Relaxed crystal structures

InZr4Se8 (R-3m), relaxed in r2SCAN+rVV10:
{"group": "R-3m", "cell": {"a": 7.527, "c": 21.907}, "sites": [["In", "3a", 0, 0, 0], ["Zr", "3b", 0, 0, 0.5], ["Zr", "9d", 0.5, 0, 0.5], ["Se", "6c", 0, 0, 0.2392], ["Se", "18h", 0.166, 0.834, 0.5737]]}

LiZr3Te6 (P-3m1), relaxed in r2SCAN+rVV10:
{"group": "P-3m1", "cell": {"a": 3.998, "c": 20.539}, "sites": [["Li", "1a", 0, 0, 0], ["Zr", "1b", 0, 0, 0.5], ["Zr", "2c", 0, 0, 0.1749], ["Te", "2d", "1/3", "2/3", 0.0858], ["Te", "2d", "1/3", "2/3", 0.4141], ["Te", "2d", "1/3", "2/3", 0.7404]]}

LiZr3Te6 (P-31m), relaxed in r2SCAN+rVV10:
{"group": "P-31m", "cell": {"a": 6.917, "c": 6.94}, "sites": [["Li", "1b", 0, 0, 0.5], ["Zr", "1a", 0, 0, 0], ["Zr", "2c", "1/3", "2/3", 0], ["Te", "6k", 0.3369, 0, 0.2565]]}

Zr4AsTe5 (P3m1), relaxed in r2SCAN+rVV10:
{"group": "P3m1", "cell": {"a": 3.918, "c": 20.534}, "sites": [["As", "1b", "1/3", "2/3", 0], ["Zr", "1a", 0, 0, 0.0738], ["Te", "1c", "2/3", "1/3", 0.1628], ["Te", "1b", "1/3", "2/3", 0.3173], ["Zr", "1a", 0, 0, 0.4034], ["Te", "1c", "2/3", "1/3", 0.4966], ["Zr", "1a", 0, 0, 0.5897], ["Te", "1b", "1/3", "2/3", 0.6762], ["Te", "1a", 0, 0, 0.8372], ["Zr", "1c", "2/3", "1/3", 0.9262]]}

GaZr4Se8 (F-43m), relaxed in r2SCAN+rVV10:
{"group": "F-43m", "cell": {"a": 10.806}, "sites": [["Ga", "4a", 0, 0, 0], ["Zr", "16e", 0.612, 0.612, 0.612], ["Se", "16e", 0.3683, 0.3683, 0.3683], ["Se", "16e", 0.87, 0.87, 0.87]]}
